Relaxed structures from a DFT study of interstitial H at the 1/2⟨110⟩ edge dislocation in Ir (Fm-3m)

They can include metastable forms and reference structures, such as a clean host or a free molecule. Learned potentials proposed many of the starting structures, and made any amorphous part.

The defect in the dipole's cell (HIr744), relaxed in PBEsol with the first 510 atoms held:
745
Lattice="42.242 0 0 0.0701 26.5451 2.3458 0 0 9.383" pbc="T T T"
Ir 19.674 1.133 0.743
Ir 2.668 1.22 0.73
Ir 16.853 1.278 0.72
Ir 5.489 1.352 0.706
Ir 8.315 1.439 0.677
Ir 11.181 1.449 0.669
Ir 14.026 1.4 0.69
Ir 28.224 7.383 0.734
Ir 30.926 7.353 0.733
Ir 33.63 7.372 0.733
Ir 36.332 7.435 0.734
Ir 25.526 7.457 0.736
Ir 39.026 7.532 0.736
Ir 22.84 7.565 0.741
Ir 41.702 7.654 0.747
Ir 36.507 0.834 0.788
Ir 39.303 0.955 0.769
Ir 42.103 1.085 0.75
Ir 20.177 7.7 0.76
Ir 2.107 7.796 0.775
Ir 17.555 7.863 0.803
Ir 4.707 7.96 0.83
Ir 7.276 8.044 0.896
Ir 9.841 8.022 0.949
Ir 12.414 8.031 0.931
Ir 14.977 8.009 0.867
Ir 6.8 3.602 1.431
Ir 9.733 3.622 1.377
Ir 12.665 3.618 1.392
Ir 37.836 3.08 1.538
Ir 21.181 3.238 1.515
Ir 40.616 3.198 1.523
Ir 1.162 3.329 1.503
Ir 18.383 3.382 1.49
Ir 3.962 3.468 1.474
Ir 15.565 3.534 1.456
Ir 26.924 9.634 1.507
Ir 29.598 9.582 1.502
Ir 32.273 9.576 1.502
Ir 34.949 9.616 1.505
Ir 24.257 9.728 1.515
Ir 37.622 9.698 1.511
Ir 40.283 9.813 1.522
Ir 0.686 9.95 1.541
Ir 21.604 9.854 1.529
Ir 40.096 16.521 1.542
Ir 35.063 2.984 1.55
Ir 18.97 10.005 1.554
Ir 3.313 10.1 1.57
Ir 5.931 10.223 1.606
Ir 13.737 10.248 1.623
Ir 16.351 10.158 1.589
Ir 8.541 10.271 1.633
Ir 11.137 10.272 1.638
Ir 0.492 16.664 1.564
Ir 3.149 16.787 1.577
Ir 16.514 16.827 1.579
Ir 5.818 16.881 1.584
Ir 8.494 16.936 1.588
Ir 11.169 16.945 1.59
Ir 13.844 16.908 1.586
Ir 8.284 5.759 2.011
Ir 11.192 5.761 1.983
Ir 14.15 5.728 2.069
Ir 17.116 5.632 2.23
Ir 5.264 5.703 2.182
Ir 30.916 5.138 2.314
Ir 25.435 5.249 2.306
Ir 28.178 5.171 2.312
Ir 33.652 5.159 2.313
Ir 36.393 5.227 2.308
Ir 39.138 5.327 2.3
Ir 22.684 5.359 2.296
Ir 41.892 5.447 2.288
Ir 19.923 5.49 2.277
Ir 2.424 5.579 2.26
Ir 36.253 11.873 2.282
Ir 38.904 11.98 2.296
Ir 41.544 12.115 2.315
Ir 20.355 12.164 2.323
Ir 1.937 12.261 2.339
Ir 38.68 18.671 2.3
Ir 41.312 18.822 2.337
Ir 40.864 25.39 2.347
Ir 1.424 25.523 2.329
Ir 4.221 25.648 2.309
Ir 18.241 25.573 2.321
Ir 7.017 25.749 2.291
Ir 15.44 25.696 2.301
Ir 9.823 25.798 2.282
Ir 12.638 25.779 2.285
Ir 17.726 12.317 2.352
Ir 4.569 12.395 2.368
Ir 15.094 12.433 2.383
Ir 7.204 12.476 2.398
Ir 9.835 12.503 2.415
Ir 12.462 12.49 2.409
Ir 1.739 18.95 2.353
Ir 4.428 19.056 2.357
Ir 7.128 19.131 2.358
Ir 15.235 19.091 2.356
Ir 9.832 19.166 2.358
Ir 12.534 19.152 2.358
Ir 38.052 25.254 2.368
Ir 6.901 1.404 3.036
Ir 12.611 1.437 3.022
Ir 9.741 1.451 3.015
Ir 37.904 0.892 3.124
Ir 40.702 1.019 3.105
Ir 1.263 1.153 3.086
Ir 18.266 1.205 3.077
Ir 4.078 1.289 3.065
Ir 15.44 1.345 3.052
Ir 26.874 7.415 3.08
Ir 29.575 7.362 3.079
Ir 32.278 7.357 3.079
Ir 34.981 7.399 3.079
Ir 24.181 7.507 3.083
Ir 37.68 7.48 3.08
Ir 21.505 7.63 3.094
Ir 40.367 7.59 3.086
Ir 0.788 7.722 3.104
Ir 18.86 7.777 3.123
Ir 3.413 7.877 3.145
Ir 37.529 14.145 3.074
Ir 40.161 14.284 3.102
Ir 0.554 14.429 3.126
Ir 19.109 14.479 3.132
Ir 3.196 14.561 3.144
Ir 16.465 14.604 3.149
Ir 0.226 21.094 3.146
Ir 2.979 21.211 3.135
Ir 5.723 21.307 3.128
Ir 13.938 21.339 3.125
Ir 16.682 21.254 3.132
Ir 8.463 21.368 3.123
Ir 11.2 21.38 3.123
Ir 16.264 7.949 3.179
Ir 5.994 8.019 3.209
Ir 13.695 8.034 3.247
Ir 5.849 14.661 3.157
Ir 8.505 14.715 3.168
Ir 11.159 14.723 3.171
Ir 13.813 14.687 3.163
Ir 39.701 20.963 3.17
Ir 8.557 8.041 3.273
Ir 11.129 8.018 3.297
Ir 8.262 3.624 3.741
Ir 11.193 3.619 3.722
Ir 19.783 3.308 3.849
Ir 2.56 3.398 3.836
Ir 5.374 3.54 3.803
Ir 16.979 3.456 3.82
Ir 14.134 3.597 3.773
Ir 28.261 9.602 3.85
Ir 30.936 9.573 3.847
Ir 33.611 9.59 3.849
Ir 36.449 3.028 3.89
Ir 39.225 3.137 3.877
Ir 42.009 3.262 3.859
Ir 25.59 9.676 3.856
Ir 36.286 9.652 3.853
Ir 22.928 9.787 3.867
Ir 38.954 9.752 3.861
Ir 20.285 9.927 3.886
Ir 41.608 9.879 3.876
Ir 2.001 10.024 3.9
Ir 17.659 10.085 3.916
Ir 4.623 10.17 3.934
Ir 38.783 16.446 3.872
Ir 41.413 16.594 3.9
Ir 1.818 16.728 3.917
Ir 4.482 16.838 3.927
Ir 17.845 16.773 3.92
Ir 7.156 16.914 3.933
Ir 9.832 16.946 3.935
Ir 12.507 16.933 3.934
Ir 15.18 16.873 3.929
Ir 40.962 23.214 3.93
Ir 1.507 23.342 3.911
Ir 4.286 23.459 3.897
Ir 7.058 23.548 3.886
Ir 15.374 23.501 3.892
Ir 9.83 23.593 3.882
Ir 12.601 23.575 3.884
Ir 15.043 10.213 3.953
Ir 7.238 10.257 3.968
Ir 9.84 10.274 3.984
Ir 12.435 10.265 3.979
Ir 9.744 5.763 4.33
Ir 6.777 5.737 4.43
Ir 12.648 5.752 4.35
Ir 15.676 5.691 4.517
Ir 24.061 5.301 4.647
Ir 37.765 5.274 4.65
Ir 21.305 5.423 4.634
Ir 40.514 5.385 4.641
Ir 1.031 5.513 4.623
Ir 3.833 5.646 4.58
Ir 18.526 5.561 4.604
Ir 34.925 11.836 4.621
Ir 37.58 11.921 4.634
Ir 5.619 25.703 4.646
Ir 14.04 25.745 4.637
Ir 8.418 25.781 4.63
Ir 11.232 25.798 4.628
Ir 29.547 5.148 4.66
Ir 32.284 5.142 4.66
Ir 26.807 5.205 4.655
Ir 35.022 5.188 4.657
Ir 40.225 12.045 4.651
Ir 0.62 12.187 4.672
Ir 19.04 12.241 4.683
Ir 3.253 12.332 4.699
Ir 5.886 12.443 4.729
Ir 16.41 12.382 4.713
Ir 13.778 12.468 4.744
Ir 39.99 18.75 4.668
Ir 0.401 18.888 4.692
Ir 3.081 19.006 4.701
Ir 16.582 19.046 4.701
Ir 5.777 19.098 4.703
Ir 13.885 19.127 4.703
Ir 8.48 19.154 4.704
Ir 11.183 19.165 4.704
Ir 39.46 25.323 4.703
Ir 42.266 25.457 4.684
Ir 2.823 25.587 4.665
Ir 16.84 25.638 4.656
Ir 8.52 12.495 4.755
Ir 11.148 12.501 4.761
Ir 19.675 1.132 5.434
Ir 42.103 1.085 5.442
Ir 2.668 1.22 5.422
Ir 16.853 1.279 5.411
Ir 5.489 1.353 5.398
Ir 8.315 1.439 5.369
Ir 11.181 1.449 5.36
Ir 14.027 1.4 5.381
Ir 28.224 7.383 5.425
Ir 30.926 7.353 5.424
Ir 33.63 7.372 5.425
Ir 36.332 7.435 5.425
Ir 25.526 7.457 5.427
Ir 39.026 7.532 5.428
Ir 22.84 7.565 5.433
Ir 41.702 7.653 5.439
Ir 38.845 14.211 5.434
Ir 36.507 0.834 5.479
Ir 39.303 0.955 5.46
Ir 20.177 7.7 5.451
Ir 2.107 7.796 5.467
Ir 17.555 7.863 5.494
Ir 4.706 7.96 5.521
Ir 41.478 14.357 5.46
Ir 1.874 14.498 5.481
Ir 17.789 14.546 5.487
Ir 4.521 14.617 5.497
Ir 7.177 14.694 5.509
Ir 9.832 14.725 5.517
Ir 12.485 14.711 5.514
Ir 15.139 14.652 5.502
Ir 41.089 21.03 5.501
Ir 1.604 21.155 5.486
Ir 4.352 21.263 5.477
Ir 7.094 21.343 5.471
Ir 15.309 21.3 5.474
Ir 9.832 21.38 5.468
Ir 12.568 21.366 5.469
Ir 7.276 8.044 5.588
Ir 9.841 8.022 5.641
Ir 12.414 8.031 5.622
Ir 14.977 8.009 5.559
Ir 15.564 3.534 6.148
Ir 6.8 3.602 6.122
Ir 9.733 3.622 6.068
Ir 12.665 3.618 6.084
Ir 35.063 2.984 6.241
Ir 37.836 3.08 6.229
Ir 21.181 3.238 6.207
Ir 40.616 3.198 6.214
Ir 1.162 3.329 6.194
Ir 18.384 3.381 6.181
Ir 3.962 3.468 6.166
Ir 26.924 9.634 6.198
Ir 29.598 9.582 6.194
Ir 32.273 9.576 6.193
Ir 34.949 9.616 6.197
Ir 24.257 9.728 6.206
Ir 37.622 9.698 6.203
Ir 40.283 9.813 6.213
Ir 0.686 9.95 6.232
Ir 21.604 9.854 6.221
Ir 18.97 10.005 6.245
Ir 40.096 16.521 6.234
Ir 2.897 23.403 6.249
Ir 16.763 23.449 6.244
Ir 5.673 23.508 6.236
Ir 13.988 23.544 6.232
Ir 8.444 23.577 6.229
Ir 11.215 23.592 6.228
Ir 3.313 10.1 6.262
Ir 5.931 10.223 6.298
Ir 13.737 10.248 6.314
Ir 16.351 10.158 6.28
Ir 8.541 10.271 6.324
Ir 11.137 10.272 6.33
Ir 0.492 16.664 6.256
Ir 3.149 16.787 6.269
Ir 16.514 16.827 6.271
Ir 5.818 16.881 6.276
Ir 8.494 16.936 6.28
Ir 11.169 16.945 6.281
Ir 13.844 16.908 6.277
Ir 39.565 23.145 6.288
Ir 0.115 23.28 6.266
Ir 8.284 5.759 6.702
Ir 11.192 5.761 6.675
Ir 14.15 5.728 6.76
Ir 17.116 5.632 6.922
Ir 5.264 5.703 6.873
Ir 30.916 5.138 7.006
Ir 25.435 5.249 6.998
Ir 28.178 5.17 7.004
Ir 33.652 5.159 7.005
Ir 36.393 5.227 7
Ir 39.138 5.327 6.992
Ir 22.684 5.359 6.987
Ir 41.892 5.447 6.98
Ir 19.923 5.49 6.968
Ir 2.424 5.579 6.952
Ir 36.253 11.873 6.973
Ir 38.904 11.98 6.988
Ir 41.544 12.115 7.006
Ir 20.355 12.164 7.015
Ir 1.936 12.261 7.031
Ir 17.726 12.317 7.043
Ir 38.68 18.671 6.992
Ir 41.312 18.822 7.029
Ir 1.739 18.95 7.044
Ir 4.428 19.056 7.048
Ir 7.128 19.131 7.049
Ir 15.235 19.091 7.048
Ir 9.832 19.166 7.05
Ir 12.534 19.152 7.049
Ir 40.864 25.39 7.039
Ir 1.424 25.523 7.02
Ir 4.221 25.648 7.001
Ir 18.241 25.573 7.013
Ir 7.017 25.749 6.983
Ir 15.441 25.696 6.992
Ir 9.823 25.798 6.973
Ir 12.638 25.779 6.977
Ir 4.569 12.395 7.059
Ir 15.094 12.433 7.075
Ir 7.204 12.476 7.089
Ir 9.835 12.503 7.106
Ir 12.462 12.49 7.101
Ir 38.052 25.254 7.06
Ir 15.44 1.345 7.743
Ir 6.901 1.405 7.728
Ir 12.611 1.437 7.714
Ir 9.741 1.451 7.706
Ir 37.904 0.892 7.816
Ir 40.702 1.019 7.797
Ir 1.264 1.153 7.778
Ir 18.266 1.205 7.769
Ir 4.078 1.289 7.756
Ir 26.874 7.415 7.772
Ir 29.575 7.362 7.77
Ir 32.278 7.357 7.77
Ir 34.981 7.399 7.771
Ir 24.181 7.507 7.775
Ir 37.68 7.48 7.772
Ir 21.505 7.63 7.786
Ir 40.367 7.59 7.777
Ir 0.788 7.722 7.796
Ir 18.86 7.777 7.815
Ir 3.413 7.877 7.837
Ir 37.529 14.145 7.766
Ir 40.161 14.284 7.794
Ir 0.554 14.429 7.817
Ir 19.109 14.479 7.824
Ir 3.196 14.561 7.835
Ir 16.465 14.604 7.841
Ir 5.849 14.661 7.849
Ir 0.226 21.094 7.838
Ir 2.979 21.211 7.827
Ir 5.723 21.307 7.819
Ir 13.938 21.339 7.817
Ir 16.682 21.254 7.824
Ir 8.463 21.368 7.815
Ir 11.2 21.38 7.814
Ir 16.264 7.949 7.87
Ir 5.994 8.019 7.9
Ir 13.695 8.034 7.938
Ir 8.505 14.715 7.86
Ir 11.159 14.723 7.863
Ir 13.813 14.687 7.855
Ir 39.701 20.963 7.862
Ir 8.558 8.041 7.964
Ir 11.129 8.018 7.988
Ir 8.262 3.625 8.433
Ir 11.194 3.619 8.413
Ir 19.783 3.308 8.541
Ir 2.56 3.398 8.527
Ir 5.374 3.54 8.494
Ir 16.979 3.456 8.511
Ir 14.134 3.597 8.465
Ir 28.261 9.602 8.542
Ir 30.935 9.573 8.539
Ir 33.611 9.59 8.54
Ir 25.59 9.676 8.547
Ir 36.286 9.652 8.545
Ir 36.449 3.028 8.582
Ir 39.225 3.137 8.568
Ir 42.009 3.262 8.551
Ir 22.928 9.787 8.558
Ir 38.954 9.752 8.553
Ir 20.285 9.927 8.577
Ir 41.608 9.879 8.567
Ir 2.001 10.024 8.591
Ir 17.659 10.085 8.608
Ir 4.623 10.17 8.625
Ir 15.043 10.213 8.644
Ir 38.783 16.446 8.564
Ir 41.413 16.594 8.592
Ir 1.818 16.728 8.609
Ir 4.482 16.838 8.619
Ir 17.845 16.773 8.612
Ir 7.156 16.914 8.624
Ir 9.832 16.946 8.627
Ir 12.507 16.933 8.625
Ir 15.18 16.873 8.62
Ir 40.962 23.214 8.622
Ir 1.507 23.342 8.603
Ir 4.286 23.459 8.588
Ir 7.058 23.548 8.577
Ir 15.374 23.501 8.583
Ir 9.83 23.593 8.574
Ir 12.601 23.575 8.575
Ir 7.238 10.257 8.659
Ir 9.84 10.274 8.675
Ir 12.435 10.265 8.671
Ir 9.744 5.764 9.022
Ir 12.648 5.752 9.041
Ir 6.776 5.737 9.122
Ir 15.676 5.691 9.209
Ir 26.807 5.205 9.347
Ir 35.022 5.188 9.348
Ir 24.061 5.301 9.339
Ir 37.765 5.274 9.342
Ir 21.305 5.423 9.326
Ir 40.515 5.385 9.332
Ir 1.031 5.513 9.315
Ir 3.833 5.646 9.271
Ir 18.526 5.561 9.295
Ir 34.925 11.836 9.313
Ir 37.58 11.921 9.326
Ir 40.225 12.045 9.342
Ir 16.84 25.638 9.348
Ir 5.619 25.703 9.337
Ir 14.04 25.745 9.329
Ir 8.418 25.781 9.322
Ir 11.232 25.798 9.319
Ir 29.547 5.148 9.351
Ir 32.284 5.142 9.352
Ir 0.62 12.187 9.363
Ir 19.04 12.241 9.374
Ir 3.253 12.332 9.39
Ir 5.886 12.443 9.421
Ir 16.41 12.382 9.404
Ir 8.52 12.495 9.446
Ir 13.777 12.468 9.436
Ir 39.99 18.75 9.36
Ir 0.401 18.888 9.384
Ir 3.081 19.006 9.393
Ir 16.582 19.046 9.392
Ir 5.777 19.098 9.395
Ir 13.885 19.127 9.395
Ir 8.48 19.154 9.395
Ir 11.183 19.165 9.395
Ir 39.46 25.323 9.395
Ir 42.266 25.457 9.375
Ir 2.823 25.587 9.356
Ir 11.148 12.501 9.452
Ir 38.845 14.211 10.126
Ir 41.478 14.357 10.152
Ir 1.874 14.498 10.172
Ir 17.789 14.546 10.179
Ir 4.521 14.617 10.188
Ir 7.177 14.694 10.201
Ir 9.832 14.725 10.209
Ir 12.485 14.711 10.206
Ir 15.139 14.652 10.194
Ir 41.089 21.03 10.192
Ir 1.604 21.155 10.178
Ir 4.352 21.263 10.168
Ir 7.094 21.343 10.162
Ir 15.309 21.3 10.166
Ir 9.832 21.38 10.16
Ir 12.568 21.366 10.161
Ir 2.897 23.403 10.941
Ir 16.763 23.449 10.936
Ir 5.673 23.508 10.928
Ir 13.988 23.544 10.924
Ir 8.444 23.577 10.92
Ir 11.215 23.592 10.92
Ir 39.565 23.145 10.979
Ir 0.115 23.28 10.957
Ir 28.087 0.745 0.789
Ir 30.891 0.705 0.801
Ir 33.711 0.754 0.802
Ir 25.29 0.857 0.773
Ir 22.48 0.998 0.759
Ir 26.751 2.998 1.541
Ir 23.971 3.109 1.53
Ir 29.66 16.248 1.463
Ir 32.253 16.238 1.461
Ir 27.055 16.29 1.49
Ir 34.859 16.268 1.479
Ir 24.439 16.417 1.522
Ir 37.473 16.373 1.511
Ir 29.519 2.929 1.55
Ir 32.287 2.927 1.551
Ir 21.815 16.569 1.55
Ir 19.174 16.71 1.568
Ir 28.405 18.489 2.192
Ir 30.969 18.494 2.157
Ir 33.532 18.46 2.189
Ir 36.095 18.518 2.246
Ir 28.288 11.82 2.275
Ir 30.942 11.792 2.268
Ir 33.597 11.809 2.272
Ir 25.635 11.899 2.288
Ir 22.99 12.019 2.303
Ir 25.84 18.549 2.267
Ir 23.241 18.725 2.317
Ir 20.598 18.867 2.342
Ir 21.04 25.441 2.337
Ir 17.926 18.993 2.353
Ir 29.531 25.036 2.402
Ir 26.688 25.135 2.367
Ir 32.412 25.079 2.417
Ir 35.24 25.142 2.396
Ir 23.849 25.301 2.356
Ir 29.636 14.021 3.028
Ir 32.263 14.014 3.028
Ir 34.895 14.05 3.047
Ir 29.487 0.713 3.143
Ir 26.689 0.797 3.128
Ir 35.111 0.791 3.142
Ir 23.885 0.927 3.111
Ir 21.077 1.066 3.097
Ir 27.005 14.072 3.056
Ir 24.372 14.185 3.085
Ir 21.743 14.332 3.111
Ir 22.163 21.01 3.148
Ir 19.424 21.14 3.139
Ir 32.304 0.724 3.151
Ir 36.879 20.837 3.234
Ir 24.93 20.865 3.169
Ir 33.931 20.767 3.39
Ir 31.035 20.747 3.473
Ir 28.039 20.763 3.453
Ir 30.955 16.239 3.806
Ir 33.555 16.245 3.813
Ir 28.361 16.259 3.818
Ir 36.166 16.311 3.84
Ir 30.902 2.919 3.897
Ir 25.363 3.05 3.882
Ir 28.136 2.957 3.893
Ir 33.675 2.951 3.897
Ir 22.577 3.173 3.868
Ir 25.749 16.342 3.851
Ir 23.129 16.495 3.884
Ir 20.497 16.643 3.907
Ir 23.722 23.126 3.94
Ir 20.931 23.265 3.919
Ir 18.149 23.391 3.904
Ir 26.542 22.942 3.952
Ir 35.354 22.95 3.996
Ir 38.169 23.077 3.957
Ir 29.529 22.871 4.057
Ir 32.462 22.901 4.05
Ir 29.681 18.513 4.515
Ir 32.251 18.464 4.513
Ir 29.615 11.8 4.615
Ir 32.27 11.793 4.614
Ir 26.961 11.854 4.627
Ir 24.311 11.954 4.64
Ir 27.126 18.489 4.576
Ir 34.811 18.475 4.561
Ir 24.552 18.646 4.637
Ir 37.383 18.588 4.621
Ir 21.672 12.09 4.659
Ir 21.926 18.799 4.677
Ir 19.265 18.933 4.695
Ir 28.105 25.081 4.724
Ir 25.273 25.218 4.706
Ir 36.649 25.194 4.727
Ir 22.443 25.372 4.691
Ir 19.638 25.508 4.675
Ir 30.969 25.057 4.765
Ir 33.829 25.102 4.753
Ir 22.48 0.997 5.45
Ir 28.321 14.04 5.385
Ir 30.951 14.005 5.371
Ir 33.579 14.025 5.381
Ir 25.688 14.118 5.417
Ir 36.213 14.09 5.406
Ir 23.058 14.259 5.445
Ir 28.088 0.744 5.485
Ir 30.888 0.7 5.491
Ir 33.711 0.753 5.495
Ir 25.286 0.86 5.465
Ir 20.427 14.408 5.468
Ir 26.298 20.796 5.534
Ir 23.544 20.945 5.51
Ir 38.299 20.897 5.539
Ir 20.794 21.078 5.488
Ir 18.047 21.199 5.48
Ir 35.413 20.796 5.651
Ir 32.471 20.744 5.783
Ir 29.563 20.767 5.844
Ir 29.519 2.929 6.242
Ir 32.285 2.925 6.242
Ir 26.751 2.997 6.234
Ir 23.971 3.11 6.221
Ir 29.665 16.235 6.153
Ir 32.254 16.236 6.152
Ir 27.055 16.289 6.178
Ir 34.859 16.268 6.17
Ir 24.442 16.42 6.213
Ir 37.474 16.373 6.202
Ir 21.816 16.571 6.242
Ir 19.174 16.71 6.26
Ir 27.945 22.874 6.316
Ir 36.764 23.009 6.319
Ir 25.122 23.057 6.298
Ir 22.322 23.198 6.273
Ir 19.537 23.329 6.256
Ir 31.034 22.887 6.417
Ir 33.912 22.912 6.365
Ir 30.967 18.499 6.849
Ir 28.416 18.448 6.886
Ir 33.531 18.458 6.879
Ir 36.094 18.517 6.938
Ir 28.288 11.82 6.966
Ir 30.943 11.791 6.959
Ir 33.597 11.808 6.963
Ir 25.634 11.898 6.979
Ir 22.99 12.019 6.995
Ir 25.85 18.564 6.957
Ir 23.244 18.724 7.007
Ir 20.599 18.869 7.033
Ir 17.926 18.992 7.044
Ir 23.847 25.302 7.044
Ir 21.039 25.44 7.028
Ir 29.51 25.031 7.086
Ir 26.685 25.148 7.062
Ir 32.412 25.076 7.112
Ir 35.238 25.141 7.085
Ir 29.637 14.016 7.721
Ir 32.264 14.013 7.72
Ir 27.004 14.071 7.746
Ir 34.895 14.05 7.738
Ir 29.488 0.711 7.834
Ir 32.294 0.714 7.838
Ir 26.689 0.794 7.819
Ir 35.113 0.792 7.834
Ir 23.883 0.929 7.805
Ir 21.076 1.066 7.788
Ir 24.372 14.186 7.776
Ir 21.743 14.331 7.802
Ir 22.16 21.01 7.837
Ir 19.417 21.141 7.829
Ir 27.785 20.742 7.92
Ir 36.872 20.838 7.927
Ir 24.922 20.878 7.86
Ir 31.058 20.76 8.147
Ir 33.949 20.763 8.075
Ir 30.958 16.235 8.497
Ir 33.555 16.245 8.505
Ir 25.745 16.339 8.541
Ir 28.362 16.252 8.509
Ir 36.165 16.311 8.532
Ir 30.903 2.919 8.588
Ir 33.672 2.948 8.587
Ir 25.363 3.049 8.573
Ir 28.136 2.955 8.584
Ir 22.576 3.174 8.56
Ir 23.129 16.495 8.575
Ir 20.497 16.643 8.598
Ir 23.717 23.128 8.629
Ir 38.168 23.076 8.647
Ir 20.927 23.265 8.609
Ir 18.147 23.392 8.596
Ir 29.433 22.82 8.699
Ir 32.496 22.899 8.74
Ir 26.534 22.977 8.662
Ir 35.351 22.953 8.687
Ir 29.683 18.492 9.201
Ir 32.25 18.472 9.201
Ir 29.615 11.801 9.307
Ir 32.269 11.794 9.306
Ir 26.961 11.853 9.318
Ir 24.311 11.955 9.332
Ir 27.123 18.467 9.271
Ir 34.812 18.474 9.254
Ir 37.383 18.588 9.312
Ir 24.552 18.654 9.33
Ir 21.672 12.09 9.35
Ir 21.925 18.797 9.369
Ir 19.265 18.933 9.386
Ir 30.944 25.025 9.44
Ir 28.109 25.068 9.429
Ir 33.833 25.105 9.447
Ir 25.258 25.225 9.402
Ir 36.65 25.195 9.418
Ir 22.443 25.372 9.382
Ir 19.638 25.508 9.367
H 28.065 20.781 9.752
Ir 28.32 14.038 10.078
Ir 30.95 14.012 10.064
Ir 33.579 14.025 10.073
Ir 25.688 14.119 10.108
Ir 36.213 14.09 10.098
Ir 23.058 14.259 10.136
Ir 20.427 14.407 10.159
Ir 26.255 20.776 10.242
Ir 23.515 20.941 10.193
Ir 38.302 20.896 10.228
Ir 20.787 21.077 10.177
Ir 18.046 21.2 10.172
Ir 35.419 20.796 10.346
Ir 29.66 20.743 10.536
Ir 32.488 20.75 10.475
Ir 19.538 23.329 10.948
Ir 27.99 22.858 11.05
Ir 25.116 23.048 10.99
Ir 36.766 23.01 11.011
Ir 22.322 23.198 10.965
Ir 31.035 22.896 11.091
Ir 33.918 22.915 11.065
